Relaxed structures from a DFT study of F on O's site next to interstitial H in HfSiO4 (I41/amd)

They can include metastable forms and reference structures, such as a clean host or a free molecule. Learned potentials proposed many of the starting structures, and made any amorphous part.

A periodic cell (FHHf30O119Si30, charge +2), relaxed in HSE06:
181
Lattice="9.8859 3.2953 8.9375 3.2953 -9.8859 -8.9375 -3.2953 9.8859 -8.9375" pbc="T T T"
O 0.005 1.21 -15.979
Si 0.004 0.005 -14.892
O 1.216 -3.283 -14.478
O 1.217 0.013 -13.815
Hf 3.295 -0.018 -13.404
Si -0.013 3.301 -13.418
O 3.298 -2.082 -12.99
O 3.323 2.076 -12.97
O 0.001 2.097 -12.331
O 0.012 4.509 -12.335
Si 3.199 3.317 -11.981
Si 3.292 -3.295 -11.915
Hf 0.005 0.021 -11.916
O 2.093 0.018 -11.499
O 4.522 0.004 -11.502
O -2.088 6.587 -11.502
O 4.585 3.62 -11.015
O 2.077 -3.291 -10.84
O 4.504 -3.292 -10.839
O 2.12 3.276 -10.803
Si 3.289 -6.594 -10.428
Si 3.308 0.02 -10.427
Hf -0.032 3.302 -10.433
Hf 6.718 3.196 -10.305
O 6.592 -1.231 -10.022
O 0.005 1.231 -10.013
O 6.585 1.183 -9.987
O 0.009 5.374 -10.015
O 3.287 -7.811 -9.357
O 3.283 -5.38 -9.355
O 3.359 1.266 -9.383
O 3.271 5.356 -9.352
O 3.292 -1.185 -9.343
Hf 3.294 -3.292 -8.943
Si 0.008 0.022 -8.934
Si 6.592 -0.048 -8.92
Si 0.001 6.587 -8.937
Hf 3.222 3.296 -8.845
O 5.38 3.279 -8.557
O 1.21 -3.294 -8.527
O 5.373 -3.294 -8.527
O 1.187 3.29 -8.503
O 7.807 3.261 -8.497
O 5.372 -6.598 -7.87
O 1.226 0.029 -7.863
O 5.378 -0.025 -7.854
O 7.805 -0.018 -7.854
O -1.21 6.587 -7.86
O 1.218 6.586 -7.864
Hf 3.278 -6.59 -7.461
Si 6.586 -3.295 -7.456
Hf 3.306 -0.016 -7.44
Si -0.037 3.293 -7.435
Si 6.566 3.281 -7.431
Hf 3.293 6.6 -7.441
O 3.288 -4.511 -7.041
O 3.283 -2.085 -7.039
O 3.284 2.083 -7.023
O 9.904 2.086 -7.031
O 3.285 4.498 -7.02
O 6.595 -4.509 -6.383
O 6.591 -2.089 -6.369
O -0.029 2.082 -6.361
O 6.565 2.069 -6.369
O -0.016 4.506 -6.364
O 6.57 4.5 -6.377
O 0.014 8.672 -6.366
Hf 6.558 -6.594 -6
Si 3.283 -3.299 -5.965
Hf 0.026 -0.005 -5.962
Hf 0.001 6.589 -5.958
Hf 6.583 6.586 -5.972
Hf 6.595 -0.004 -5.949
Si 3.292 3.289 -5.933
O 4.497 -6.607 -5.556
O 4.504 6.584 -5.559
O 8.662 6.596 -5.559
O 2.09 -0.003 -5.543
O 4.513 -0.011 -5.541
O 8.675 0.022 -5.543
O 2.082 6.586 -5.548
O 2.077 -3.303 -4.882
O 4.498 -3.287 -4.892
O 8.674 -3.296 -4.851
O 2.075 3.287 -4.872
O 4.507 3.289 -4.872
O 8.672 3.302 -4.888
O 2.092 9.904 -4.876
Hf 6.56 -3.284 -4.494
Si 3.303 -0.005 -4.464
Si 9.888 0.053 -4.476
Hf 0.004 3.299 -4.467
Hf 6.592 3.295 -4.46
Si 3.296 6.576 -4.476
O 6.488 -5.367 -4.1
O -0.01 1.211 -4.053
O 6.595 1.206 -4.054
O -0.009 5.377 -4.051
O 6.588 5.379 -4.065
O 6.577 7.804 -4.062
O 6.623 -1.226 -4.038
F 9.942 -5.365 -3.574
O 3.297 -1.216 -3.389
O 9.876 -1.163 -3.387
O 3.299 1.207 -3.39
O 9.892 1.243 -3.385
O 3.294 5.37 -3.396
O 3.299 7.794 -3.403
Hf 3.284 -3.292 -2.98
Hf 9.903 -3.141 -2.993
Si 0.025 -0.001 -2.981
Si 6.603 0 -2.974
Hf 3.294 3.286 -2.972
Si 6.581 6.591 -2.988
Hf 3.299 9.838 -2.985
O 5.38 -3.278 -2.575
O 11.952 -3.299 -2.566
O 1.201 3.29 -2.567
O 5.38 3.296 -2.566
O 7.808 3.305 -2.568
O 5.369 9.897 -2.56
O 7.812 -3.448 -2.536
H 7.954 -5.28 -2.071
O 1.219 -0.002 -1.892
O 5.389 -0.005 -1.901
O 7.815 0.004 -1.898
O 5.374 6.587 -1.906
O 7.796 6.596 -1.911
Si 6.567 -3.3 -1.481
Hf 3.312 -0.007 -1.491
Hf 9.889 0.044 -1.464
Si 6.594 3.301 -1.497
Hf 3.291 6.57 -1.494
Si 6.587 9.89 -1.487
O 9.885 -4.548 -1.156
O 3.295 -2.087 -1.075
O 9.87 -2.096 -1.092
O 3.296 2.074 -1.078
O 9.895 2.103 -1.07
O 3.29 4.5 -1.08
O 6.605 -2.087 -0.419
O 6.598 2.089 -0.417
O 6.592 4.51 -0.414
O 6.587 8.678 -0.411
O 6.582 11.108 -0.414
Si 9.875 -3.34 -0.037
Hf 0.054 0.001 0.025
Hf 6.596 0.005 -0.004
Si 3.292 3.287 -0.007
Hf 6.575 6.599 -0.005
O 2.101 -0.002 0.42
O 4.521 -0.002 0.415
O 8.676 0.012 0.414
O 4.503 6.589 0.408
O 8.654 6.594 0.41
O 8.663 -3.342 1.039
O 11.085 -3.335 1.042
O 4.503 3.293 1.073
O 8.682 3.305 1.078
Hf 6.595 3.298 1.448
Si 3.315 -0.002 1.496
Si 9.887 -0.001 1.492
Hf 6.596 9.886 1.49
O 6.599 -1.211 1.902
O 6.586 1.221 1.902
O 6.583 5.366 1.922
O 6.575 7.801 1.909
O 9.876 -1.222 2.555
O 3.301 1.211 2.572
O 9.896 1.211 2.568
Si 6.593 0.004 2.973
Si 6.577 6.591 2.981
O 7.812 3.243 3.385
O 5.352 3.282 3.408
O 7.798 0.023 4.061
O 7.785 6.609 4.073
Si 6.59 3.162 4.394
Hf 9.889 -0.005 4.469
O 9.892 2.081 4.889
O 6.583 2.131 5.612
O 8.676 3.314 7.028

A periodic cell (FHHf30O119Si30), relaxed in HSE06:
181
Lattice="9.8859 3.2953 8.9375 3.2953 -9.8859 -8.9375 -3.2953 9.8859 -8.9375" pbc="T T T"
O 0.02 1.206 -15.981
Si -0.002 0.01 -14.884
O 1.195 -3.358 -14.47
O 1.163 0.088 -13.76
Hf 3.26 -0.023 -13.377
Si 0.002 3.301 -13.404
O 3.292 2.074 -13.004
O 3.323 -2.1 -12.924
O -0.02 2.102 -12.313
O 0.006 4.52 -12.334
Si 3.309 -3.324 -11.886
Si 3.295 3.287 -11.924
O 2.078 -0.002 -11.481
O 4.512 0.004 -11.49
O -2.08 6.606 -11.496
O 2.09 -3.324 -10.82
O 4.517 -3.331 -10.811
O 2.083 3.293 -10.843
O 4.505 3.287 -10.843
Si 3.29 -6.595 -10.428
Si 3.3 -0.004 -10.417
Hf -0.002 3.309 -10.425
Hf 6.592 3.293 -10.427
O 6.594 -1.21 -10.01
O -0.006 1.22 -10.009
O 6.596 1.215 -10.013
O -0.004 5.403 -10.015
O 3.307 -7.813 -9.356
O 3.296 -5.392 -9.339
O 3.303 -1.22 -9.346
O 3.297 1.21 -9.344
O 3.293 5.388 -9.349
Hf 3.307 -3.304 -8.922
Si -0.001 0.003 -8.939
Si 6.595 0.003 -8.936
Hf 3.298 3.298 -8.941
Si 0.008 6.613 -8.93
O 1.22 -3.295 -8.518
O 5.383 -3.299 -8.511
O 1.213 3.305 -8.523
O 5.386 3.296 -8.53
O 7.82 3.292 -8.518
O 5.381 -6.613 -7.856
O 1.214 -0.004 -7.868
O 5.381 -0.003 -7.863
O 7.807 0.003 -7.859
O -1.216 6.609 -7.865
O 1.204 6.55 -7.833
Hf 3.296 -0.002 -7.453
Si 6.599 3.292 -7.45
Hf 3.296 -6.595 -7.446
Si 6.598 -3.314 -7.441
Si -0.002 3.297 -7.448
Hf 3.289 6.592 -7.446
O 3.298 -4.512 -7.026
O 3.294 -2.086 -7.03
O 3.297 2.085 -7.037
O 9.915 2.086 -7.019
O 3.299 4.512 -7.036
O 6.597 -4.534 -6.374
O 6.596 -2.098 -6.369
O 0.001 2.079 -6.378
O 6.583 2.079 -6.375
O -0.02 4.498 -6.362
O 6.586 4.507 -6.375
O -0.376 8.631 -6.165
Hf 6.596 -6.646 -5.98
Si 3.293 -3.296 -5.953
Hf 6.592 -0.008 -5.964
Si 3.293 3.297 -5.963
Hf 6.588 6.588 -5.959
Hf -0.025 6.579 -5.917
O 2.078 0.002 -5.557
O 4.508 -0.007 -5.552
O 4.511 -6.607 -5.544
O 8.666 0.009 -5.541
O 2.075 6.624 -5.54
O 4.501 6.602 -5.547
O 8.675 6.589 -5.545
O 2.078 -3.294 -4.881
O 4.507 -3.291 -4.88
O 8.672 -3.301 -4.881
O 2.076 3.301 -4.892
O 4.502 3.3 -4.884
O 8.65 3.291 -4.898
O 2.068 9.841 -4.896
Hf 6.591 -3.315 -4.474
Si 3.291 0 -4.487
Si 9.873 -0.009 -4.461
Hf -0.009 3.29 -4.471
Hf 6.581 3.293 -4.473
Si 3.291 6.607 -4.468
O 6.596 -5.391 -4.063
O 6.606 -1.223 -4.067
O -0.005 1.211 -4.056
O 6.585 1.206 -4.054
O 6.58 5.382 -4.058
O 6.591 7.807 -4.057
O -0.004 5.366 -4.044
O 9.879 -5.384 -3.396
O 3.28 -1.202 -3.401
O 9.868 -1.215 -3.378
O 3.29 1.218 -3.416
O 9.897 1.213 -3.395
O 3.29 5.39 -3.398
O 3.301 7.809 -3.383
Hf 3.3 -3.286 -2.974
Hf 9.88 -3.301 -2.976
Si 6.594 -0.016 -2.991
Hf 3.278 3.32 -2.99
Hf 9.875 3.311 -2.975
Si 6.59 6.595 -2.981
Hf 3.289 9.885 -2.981
O 5.38 -3.3 -2.573
O 7.801 -3.292 -2.559
O 11.956 -3.303 -2.557
O 1.191 3.317 -2.585
O 5.369 3.286 -2.555
O 7.797 3.323 -2.588
O 5.379 9.89 -2.566
O 1.21 0.002 -1.91
O 5.382 -0.042 -1.919
O 7.808 -0.001 -1.906
O 5.38 6.596 -1.904
O 7.802 6.603 -1.904
Si 6.584 -3.288 -1.49
Hf 3.278 0.049 -1.544
Hf 9.906 0.001 -1.493
Si 6.599 3.313 -1.499
Hf 3.302 6.597 -1.48
Si 6.59 9.893 -1.487
O 3.179 2.138 -1.153
O 9.882 -4.51 -1.075
O 9.883 -2.082 -1.068
O 3.351 -2.049 -1.066
O 9.879 2.085 -1.077
O 3.294 4.529 -1.072
O 6.563 -2.068 -0.415
O 6.683 2.103 -0.43
O 6.588 4.521 -0.42
O 6.589 8.681 -0.411
O 6.592 11.106 -0.409
Si 9.884 -3.298 0.002
Hf 0.03 -0.003 0.011
Hf 6.656 0.028 -0.026
Si 3.279 3.297 -0.019
Hf 6.59 6.598 -0.001
F 4.591 0.687 0.171
O 2.18 -0.031 0.383
O 8.69 0.012 0.404
O 4.512 6.589 0.416
O 8.674 6.597 0.411
O 4.507 3.289 1.043
O 8.67 -3.294 1.075
O 11.098 -3.304 1.078
H 4.382 -1.069 1.137
O 8.678 3.304 1.082
Si 9.897 0.002 1.493
Hf 6.591 3.301 1.478
Hf 6.596 9.885 1.497
Si 3.297 -0.199 1.567
O 6.617 -1.195 1.872
O 6.591 1.213 1.891
O 6.593 5.377 1.903
O 6.584 7.8 1.902
O 9.882 -1.213 2.563
O 3.367 1.117 2.551
O 9.884 1.213 2.566
Si 6.582 0.001 2.973
Hf 9.881 3.297 2.974
Si 6.588 6.589 2.979
O 5.376 3.285 3.378
O 7.799 3.295 3.39
O 7.795 0.006 4.051
O 7.797 6.587 4.06
Hf 9.881 0.002 4.471
Si 6.584 3.292 4.462
O 9.881 2.083 4.881
O 6.582 2.078 5.537
Si 9.875 3.294 5.956
O 8.674 3.292 7.04

A periodic cell (FHHf30O119Si30, charge +2), relaxed in DD-r2SCAN (26.9% exact exchange):
181
Lattice="9.8282 3.2761 8.9057 3.2761 -9.8282 -8.9057 -3.2761 9.8282 -8.9057" pbc="T T T"
O 0.004 1.205 -15.917
Si 0.004 0.005 -14.838
O 1.21 -3.265 -14.422
O 1.211 0.013 -13.769
Hf 3.275 -0.019 -13.356
Si -0.014 3.281 -13.369
O 3.278 -2.07 -12.94
O 3.304 2.061 -12.918
O 0.001 2.082 -12.29
O 0.013 4.483 -12.294
Si 3.272 -3.277 -11.871
Hf 0.004 0.019 -11.872
Si 3.18 3.296 -11.936
O 2.078 0.018 -11.453
O 4.497 0.001 -11.457
O -2.075 6.548 -11.456
O 4.559 3.593 -10.975
O 2.063 -3.273 -10.805
O 4.479 -3.273 -10.804
O 2.106 3.256 -10.766
Si 3.269 -6.556 -10.39
Si 3.288 0.018 -10.389
Hf -0.031 3.282 -10.395
Hf 6.676 3.177 -10.27
O 6.554 -1.227 -9.982
O 0.003 1.224 -9.972
O 0.008 5.34 -9.974
O 6.545 1.175 -9.948
O 3.341 1.259 -9.354
O 3.268 -7.768 -9.327
O 3.263 -5.348 -9.325
O 3.272 -1.181 -9.313
O 3.255 5.323 -9.325
Hf 3.274 -3.273 -8.91
Si 0.007 0.02 -8.901
Si 6.553 -0.049 -8.888
Si 0.001 6.548 -8.904
Hf 3.204 3.276 -8.814
O 1.203 -3.277 -8.492
O 5.339 -3.275 -8.491
O 7.762 3.243 -8.464
O 1.18 3.27 -8.469
O 5.346 3.261 -8.522
O 5.338 -6.56 -7.844
O 1.22 0.029 -7.839
O 5.345 -0.026 -7.829
O 7.761 -0.018 -7.83
O -1.206 6.548 -7.836
O 1.212 6.546 -7.839
Hf 3.259 -6.552 -7.434
Si 6.547 -3.277 -7.429
Hf 3.287 -0.016 -7.412
Si -0.038 3.274 -7.409
Si 6.528 3.262 -7.405
Hf 3.273 6.56 -7.414
O 3.268 -4.487 -7.011
O 3.263 -2.072 -7.009
O 3.266 2.069 -6.994
O 9.845 2.071 -7.001
O 3.266 4.473 -6.992
O 6.555 -4.485 -6.363
O 6.527 2.055 -6.351
O 6.532 4.475 -6.358
O 6.553 -2.076 -6.349
O -0.029 2.067 -6.342
O -0.017 4.481 -6.345
O 0.014 8.619 -6.347
Hf 6.52 -6.556 -5.977
Hf 6.544 6.547 -5.95
Si 3.263 -3.281 -5.942
Hf 0.025 -0.005 -5.939
Hf 6.556 -0.005 -5.928
Si 3.272 3.27 -5.912
Hf 0 6.55 -5.936
O 4.472 -6.57 -5.531
O 2.076 -0.003 -5.519
O 4.488 -0.012 -5.517
O 8.622 0.021 -5.518
O 2.068 6.546 -5.523
O 4.479 6.545 -5.535
O 8.61 6.557 -5.534
O 2.063 -3.284 -4.868
O 4.473 -3.269 -4.878
O 2.061 3.268 -4.859
O 4.482 3.269 -4.859
O 8.619 3.282 -4.873
O 2.078 9.847 -4.862
O 8.622 -3.283 -4.837
Hf 6.521 -3.265 -4.477
Si 9.83 0.05 -4.459
Hf 0.003 3.279 -4.451
Si 3.276 6.537 -4.459
Si 3.283 -0.005 -4.448
Hf 6.553 3.275 -4.444
O 6.451 -5.335 -4.077
O 6.584 -1.221 -4.019
O -0.008 1.205 -4.034
O 6.556 1.201 -4.035
O -0.01 5.343 -4.032
O 6.549 5.346 -4.046
O 6.537 7.76 -4.043
F 9.881 -5.332 -3.553
O 3.277 -1.211 -3.38
O 9.817 -1.161 -3.38
O 3.279 1.201 -3.381
O 9.834 1.235 -3.376
O 3.274 5.336 -3.387
O 3.279 7.75 -3.395
Hf 3.264 -3.273 -2.968
Hf 9.844 -3.129 -2.982
Si 0.025 -0.001 -2.969
Si 6.563 0 -2.963
Hf 3.274 3.266 -2.96
Si 6.542 6.552 -2.977
Hf 3.279 9.781 -2.973
O 5.346 -3.259 -2.561
O 11.88 -3.284 -2.552
O 1.196 3.271 -2.554
O 5.346 3.276 -2.552
O 7.763 3.284 -2.554
O 7.767 -3.422 -2.524
O 5.335 9.839 -2.546
H 7.911 -5.257 -2.053
O 1.213 -0.002 -1.887
O 5.356 -0.005 -1.897
O 7.77 0.004 -1.895
O 5.34 6.548 -1.903
O 7.752 6.558 -1.907
Si 6.528 -3.278 -1.475
Hf 3.292 -0.007 -1.484
Hf 9.831 0.04 -1.459
Si 6.555 3.281 -1.491
Hf 3.272 6.531 -1.488
Si 6.548 9.832 -1.481
O 9.823 -4.524 -1.147
O 3.276 -2.073 -1.067
O 9.812 -2.084 -1.085
O 3.277 2.06 -1.069
O 9.836 2.088 -1.061
O 3.27 4.474 -1.07
O 6.566 -2.073 -0.42
O 6.558 2.075 -0.419
O 6.553 4.485 -0.416
O 6.548 8.626 -0.412
O 6.542 11.045 -0.416
Si 9.817 -3.32 -0.036
Hf 0.052 0.001 0.026
Hf 6.557 0.005 -0.003
Si 3.273 3.267 -0.006
Hf 6.536 6.56 -0.005
O 2.087 -0.002 0.424
O 4.496 -0.002 0.419
O 8.623 0.011 0.417
O 4.478 6.549 0.412
O 8.601 6.555 0.413
O 8.61 -3.322 1.032
O 11.022 -3.317 1.034
O 4.478 3.273 1.067
O 8.629 3.285 1.072
Hf 6.556 3.279 1.445
Si 3.295 -0.003 1.492
Si 9.829 -0.002 1.487
Hf 6.556 9.828 1.486
O 6.56 -1.205 1.901
O 6.547 1.217 1.902
O 6.544 5.333 1.918
O 6.536 7.757 1.908
O 9.817 -1.217 2.543
O 3.282 1.205 2.56
O 9.838 1.205 2.555
Si 6.554 0.004 2.964
Si 6.539 6.55 2.971
O 7.767 3.23 3.382
O 5.318 3.268 3.404
O 7.754 0.025 4.044
O 7.74 6.565 4.056
Si 6.551 3.148 4.383
Hf 9.83 -0.006 4.454
O 9.834 2.067 4.876
O 6.543 2.119 5.591
O 8.623 3.296 6.997

A periodic cell (FHHf30O119Si30), relaxed in DD-r2SCAN (26.9% exact exchange):
181
Lattice="9.8282 3.2761 8.9057 3.2761 -9.8282 -8.9057 -3.2761 9.8282 -8.9057" pbc="T T T"
O 0.023 1.202 -15.921
Si 0 0.011 -14.832
O 1.19 -3.337 -14.416
O 1.161 0.09 -13.716
Si 0.002 3.282 -13.357
Hf 3.242 -0.022 -13.332
O 3.274 2.061 -12.955
O 3.301 -2.083 -12.876
O -0.02 2.089 -12.274
O 0.006 4.497 -12.296
Si 3.276 3.268 -11.883
Si 3.289 -3.303 -11.845
O -2.066 6.569 -11.452
O 2.064 0 -11.437
O 4.487 0.006 -11.447
O 2.075 -3.304 -10.787
O 4.492 -3.309 -10.779
O 2.07 3.274 -10.81
O 4.481 3.269 -10.809
Si 3.272 -6.555 -10.392
Si 3.281 -0.003 -10.381
Hf -0.001 3.291 -10.389
Hf 6.555 3.275 -10.391
O 6.556 -1.203 -9.971
O -0.007 1.216 -9.971
O 6.558 1.21 -9.974
O -0.004 5.37 -9.977
O 3.289 -7.768 -9.329
O 3.277 -5.357 -9.311
O 3.283 -1.214 -9.319
O 3.279 1.206 -9.315
O 3.275 5.355 -9.321
Hf 3.287 -3.284 -8.892
Si -0.001 0.004 -8.908
Si 6.557 0.004 -8.905
Hf 3.28 3.279 -8.91
Si 0.009 6.574 -8.9
O 1.214 -3.275 -8.485
O 5.349 -3.278 -8.478
O 1.209 3.287 -8.489
O 5.355 3.278 -8.496
O 7.778 3.274 -8.484
O 5.348 -6.572 -7.833
O 1.209 -0.003 -7.845
O 5.348 -0.002 -7.839
O 7.763 0.004 -7.836
O 1.199 6.51 -7.81
O -1.209 6.571 -7.843
Hf 3.277 -6.555 -7.42
Si 6.559 -3.293 -7.415
Hf 3.277 -0.001 -7.427
Si -0.001 3.279 -7.423
Si 6.562 3.274 -7.425
Hf 3.271 6.554 -7.42
O 3.279 -4.487 -6.998
O 3.274 -2.071 -7.003
O 3.279 2.071 -7.009
O 9.86 2.073 -6.99
O 3.281 4.487 -7.007
O 6.558 -4.508 -6.356
O 6.558 -2.083 -6.351
O 0.001 2.066 -6.36
O 6.545 2.066 -6.356
O 6.549 4.483 -6.357
O -0.02 4.475 -6.345
O -0.369 8.583 -6.154
Hf 6.558 -6.606 -5.96
Si 3.274 -3.276 -5.933
Hf 6.553 -0.007 -5.943
Si 3.275 3.279 -5.942
Hf -0.024 6.542 -5.899
Hf 6.55 6.55 -5.938
O 4.487 -6.568 -5.521
O 2.065 0.003 -5.534
O 4.483 -0.006 -5.529
O 8.614 0.01 -5.518
O 2.062 6.588 -5.517
O 4.478 6.563 -5.524
O 8.624 6.551 -5.522
O 2.065 -3.273 -4.868
O 4.482 -3.27 -4.868
O 8.62 -3.281 -4.869
O 2.063 3.282 -4.88
O 4.478 3.282 -4.871
O 8.6 3.273 -4.886
O 2.055 9.78 -4.884
Hf 6.553 -3.294 -4.458
Si 3.272 0.001 -4.472
Hf -0.009 3.272 -4.457
Hf 6.544 3.274 -4.458
Si 3.272 6.57 -4.453
Si 9.816 -0.007 -4.446
O 6.558 -5.356 -4.045
O 6.566 -1.217 -4.048
O -0.005 1.207 -4.038
O 6.546 1.202 -4.036
O -0.003 5.335 -4.027
O 6.543 5.35 -4.04
O 6.553 7.764 -4.039
O 9.822 -5.35 -3.389
O 3.261 -1.196 -3.393
O 9.81 -1.208 -3.371
O 3.271 1.214 -3.409
O 9.839 1.209 -3.388
O 3.27 5.358 -3.391
O 3.283 7.766 -3.376
Hf 3.281 -3.266 -2.965
Hf 9.822 -3.28 -2.966
Si 6.555 -0.014 -2.979
Hf 3.258 3.302 -2.981
Hf 9.819 3.293 -2.966
Si 6.552 6.557 -2.971
Hf 3.271 9.828 -2.971
O 5.347 -3.28 -2.56
O 1.185 3.301 -2.574
O 7.753 3.304 -2.576
O 5.346 9.833 -2.553
O 7.757 -3.271 -2.546
O 11.884 -3.282 -2.544
O 5.335 3.267 -2.542
O 1.204 0.002 -1.907
O 5.348 -0.039 -1.914
O 7.762 -0.001 -1.902
O 5.347 6.559 -1.902
O 7.759 6.565 -1.902
Si 6.545 -3.268 -1.485
Hf 9.846 0.003 -1.488
Hf 3.259 0.051 -1.539
Si 6.561 3.294 -1.495
Hf 3.283 6.56 -1.476
Si 6.552 9.837 -1.482
O 9.825 -4.485 -1.069
O 9.825 -2.066 -1.061
O 3.334 -2.034 -1.059
O 3.155 2.127 -1.148
O 9.821 2.073 -1.07
O 3.274 4.507 -1.066
O 6.523 -2.053 -0.417
O 6.644 2.089 -0.433
O 6.55 4.496 -0.423
O 6.551 8.63 -0.415
O 6.554 11.043 -0.411
Si 9.827 -3.278 0.001
Hf 0.032 -0.002 0.011
Hf 6.612 0.027 -0.023
Si 3.259 3.279 -0.02
Hf 6.552 6.561 -0.002
F 4.559 0.696 0.17
O 2.172 -0.032 0.384
O 8.636 0.014 0.405
O 4.487 6.552 0.418
O 8.622 6.56 0.413
O 4.483 3.272 1.032
O 8.618 -3.275 1.066
O 11.035 -3.284 1.068
H 4.373 -1.051 1.136
O 8.626 3.285 1.074
Si 9.837 0.003 1.487
Hf 6.552 3.282 1.472
Hf 6.558 9.828 1.491
Si 3.287 -0.192 1.558
O 6.589 -1.191 1.872
O 6.546 1.206 1.887
O 6.555 5.345 1.899
O 6.546 7.757 1.898
O 9.824 -1.207 2.548
O 3.353 1.116 2.535
O 9.826 1.209 2.552
Si 6.545 0 2.962
Hf 9.823 3.279 2.963
Si 6.55 6.551 2.968
O 5.344 3.269 3.368
O 7.755 3.275 3.381
O 7.752 0.011 4.033
O 7.753 6.55 4.04
Si 6.545 3.274 4.445
Hf 9.824 0.004 4.454
O 9.824 2.071 4.866
O 6.542 2.065 5.512
Si 9.818 3.276 5.934
O 8.622 3.274 7.01

A periodic cell (FHHf30O119Si30, charge +2), relaxed in r2SCAN:
181
Lattice="9.8719 3.2906 8.956 3.2906 -9.8719 -8.956 -3.2906 9.8719 -8.956" pbc="T T T"
O 0.003 1.212 -16.009
Si 0.003 0.004 -14.922
O 1.217 -3.28 -14.505
O 1.218 0.013 -13.846
Hf 3.29 -0.019 -13.431
Si -0.014 3.295 -13.445
O 3.292 -2.077 -13.015
O 3.318 2.067 -12.993
O 0.001 2.089 -12.358
O 0.013 4.505 -12.361
Si 3.193 3.31 -12.004
Si 3.287 -3.292 -11.938
Hf 0.004 0.019 -11.939
O 2.084 0.017 -11.52
O 4.518 0 -11.524
O -2.082 6.577 -11.523
O 4.58 3.61 -11.035
O 2.07 -3.288 -10.864
O 4.501 -3.287 -10.863
O 2.111 3.27 -10.826
Hf -0.031 3.296 -10.453
Si 3.284 -6.585 -10.449
Si 3.302 0.018 -10.448
Hf 6.706 3.193 -10.329
O 6.583 -1.234 -10.04
O 0.003 1.232 -10.031
O 6.572 1.184 -10.005
O 0.009 5.362 -10.032
O 3.282 -7.805 -9.378
O 3.279 -5.369 -9.376
O 3.286 -1.189 -9.364
O 3.356 1.267 -9.405
O 3.265 5.346 -9.373
Hf 3.289 -3.287 -8.961
Si 0.007 0.021 -8.952
Si 0.001 6.578 -8.954
Si 6.582 -0.048 -8.938
Hf 3.22 3.291 -8.865
O 5.367 3.277 -8.572
O 1.211 -3.291 -8.542
O 5.36 -3.289 -8.541
O 1.189 3.284 -8.518
O 7.798 3.256 -8.514
O 5.36 -6.589 -7.887
O 1.228 0.029 -7.881
O 5.366 -0.027 -7.871
O 7.797 -0.018 -7.872
O -1.213 6.576 -7.878
O 1.219 6.577 -7.881
Hf 3.273 -6.581 -7.476
Si 6.577 -3.291 -7.47
Hf 3.301 -0.016 -7.455
Si -0.037 3.288 -7.45
Hf 3.288 6.589 -7.456
Si 6.557 3.277 -7.447
O 3.283 -4.509 -7.053
O 3.277 -2.079 -7.05
O 3.281 2.076 -7.036
O 9.889 2.078 -7.042
O 3.28 4.495 -7.033
O 6.584 -4.507 -6.398
O 6.582 -2.083 -6.382
O -0.03 2.074 -6.376
O 6.556 2.062 -6.385
O -0.016 4.503 -6.379
O 6.562 4.497 -6.392
O 0.013 8.656 -6.381
Hf 6.548 -6.585 -6.01
Si 3.277 -3.296 -5.976
Hf 0.025 -0.005 -5.973
Hf 6.585 -0.005 -5.961
Hf 0.001 6.579 -5.97
Hf 6.573 6.576 -5.984
Si 3.287 3.284 -5.946
O 4.494 -6.6 -5.565
O 2.083 -0.003 -5.552
O 8.658 0.02 -5.551
O 2.075 6.575 -5.556
O 4.501 6.574 -5.567
O 8.646 6.586 -5.567
O 4.511 -0.013 -5.55
O 2.07 -3.299 -4.893
O 4.495 -3.283 -4.904
O 8.658 -3.298 -4.863
O 2.068 3.282 -4.885
O 4.504 3.284 -4.884
O 8.655 3.296 -4.899
O 2.084 9.89 -4.888
Hf 6.55 -3.28 -4.502
Si 3.297 -0.005 -4.473
Si 9.873 0.051 -4.484
Hf 0.004 3.294 -4.476
Hf 6.582 3.289 -4.469
Si 3.291 6.566 -4.484
O 6.477 -5.358 -4.104
O -0.008 1.212 -4.059
O 6.584 1.208 -4.06
O -0.009 5.364 -4.056
O 6.578 5.367 -4.071
O 6.566 7.796 -4.067
O 6.614 -1.229 -4.043
F 9.929 -5.354 -3.569
O 3.291 -1.219 -3.398
O 9.86 -1.168 -3.396
O 3.294 1.209 -3.399
O 9.878 1.243 -3.393
O 3.288 5.358 -3.404
O 3.294 7.786 -3.412
Hf 3.279 -3.288 -2.985
Hf 9.888 -3.141 -2.999
Si 0.025 -0.001 -2.986
Si 6.593 0 -2.98
Hf 3.289 3.281 -2.977
Si 6.571 6.581 -2.994
Hf 3.293 9.825 -2.99
O 5.368 -3.273 -2.578
O 11.931 -3.298 -2.569
O 1.203 3.285 -2.57
O 5.368 3.291 -2.569
O 7.8 3.299 -2.571
O 5.357 9.883 -2.562
O 7.804 -3.443 -2.539
H 7.946 -5.273 -2.07
O 1.22 -0.002 -1.896
O 5.377 -0.005 -1.906
O 7.807 0.005 -1.903
O 5.362 6.577 -1.911
O 7.788 6.587 -1.916
Si 6.556 -3.293 -1.483
Hf 3.307 -0.007 -1.493
Hf 9.874 0.041 -1.467
Si 6.584 3.296 -1.499
Hf 3.286 6.56 -1.496
Si 6.577 9.876 -1.489
O 9.87 -4.545 -1.153
O 3.289 -2.08 -1.074
O 9.855 -2.09 -1.093
O 3.291 2.067 -1.077
O 9.88 2.095 -1.069
O 3.285 4.496 -1.078
O 6.596 -2.079 -0.422
O 6.587 2.082 -0.419
O 6.582 4.507 -0.416
O 6.577 8.662 -0.413
O 6.571 11.095 -0.416
Si 9.861 -3.334 -0.036
Hf 0.052 0.001 0.025
Hf 6.586 0.005 -0.003
Si 3.287 3.282 -0.006
Hf 6.565 6.589 -0.005
O 2.094 -0.002 0.424
O 4.518 -0.003 0.419
O 8.659 0.011 0.418
O 4.5 6.579 0.412
O 8.638 6.584 0.414
O 8.647 -3.336 1.041
O 11.073 -3.329 1.043
O 4.5 3.288 1.075
O 8.665 3.299 1.079
Si 3.31 -0.003 1.5
Si 9.872 -0.002 1.496
Hf 6.585 3.294 1.453
Hf 6.586 9.871 1.494
O 6.589 -1.213 1.909
O 6.575 1.224 1.91
O 6.574 5.355 1.927
O 6.565 7.793 1.917
O 9.861 -1.224 2.56
O 3.296 1.213 2.576
O 9.882 1.213 2.571
Si 6.583 0.004 2.981
Si 6.568 6.58 2.988
O 7.804 3.243 3.398
O 5.34 3.284 3.421
O 7.79 0.024 4.068
O 7.777 6.596 4.08
Si 6.58 3.16 4.407
Hf 9.874 -0.006 4.479
O 9.879 2.073 4.902
O 6.573 2.124 5.623
O 8.66 3.31 7.039
